Relaxed crystal structures

Fe5(PO4)4 (P-1), relaxed in r2SCAN+U:
{"group": "P-1", "cell": {"a": 5.126, "b": 7.943, "c": 8.26, "alpha": 111.87, "beta": 91.4, "gamma": 101.01}, "sites": [["Fe", "1a", 0, 0, 0], ["Fe", "2i", 0.1069, 0.2432, 0.7712], ["Fe", "2i", 0.3506, 0.5827, 0.3339], ["P", "2i", 0.1444, 0.2029, 0.4316], ["P", "2i", 0.3615, 0.6949, 0.9791], ["O", "2i", 0.0634, 0.0194, 0.2705], ["O", "2i", 0.0877, 0.751, 0.4564], ["O", "2i", 0.2147, 0.6626, 0.1329], ["O", "2i", 0.2349, 0.8208, 0.9198], ["O", "2i", 0.2759, 0.3556, 0.3752], ["O", "2i", 0.3328, 0.502, 0.8288], ["O", "2i", 0.3363, 0.2243, 0.9588], ["O", "2i", 0.34, 0.1806, 0.5675]]}

Fe5(PO4)4 (P-1), relaxed in r2SCAN+U:
{"group": "P-1", "cell": {"a": 10.054, "b": 5.906, "c": 4.847, "alpha": 89.26, "beta": 86.92, "gamma": 89.78}, "sites": [["Fe", "1a", 0, 0, 0], ["Fe", "2i", 0.2919, 0.2557, 0.9714], ["Fe", "2i", 0.2379, 0.747, 0.4803], ["P", "2i", 0.0998, 0.2495, 0.4136], ["P", "2i", 0.4077, 0.7539, 0.9148], ["O", "2i", 0.1124, 0.2312, 0.7276], ["O", "2i", 0.3952, 0.7515, 0.225], ["O", "2i", 0.4453, 0.248, 0.1854], ["O", "2i", 0.0457, 0.7584, 0.668], ["O", "2i", 0.1664, 0.0441, 0.2515], ["O", "2i", 0.1772, 0.4471, 0.2757], ["O", "2i", 0.3337, 0.9608, 0.7856], ["O", "2i", 0.3339, 0.547, 0.789]]}
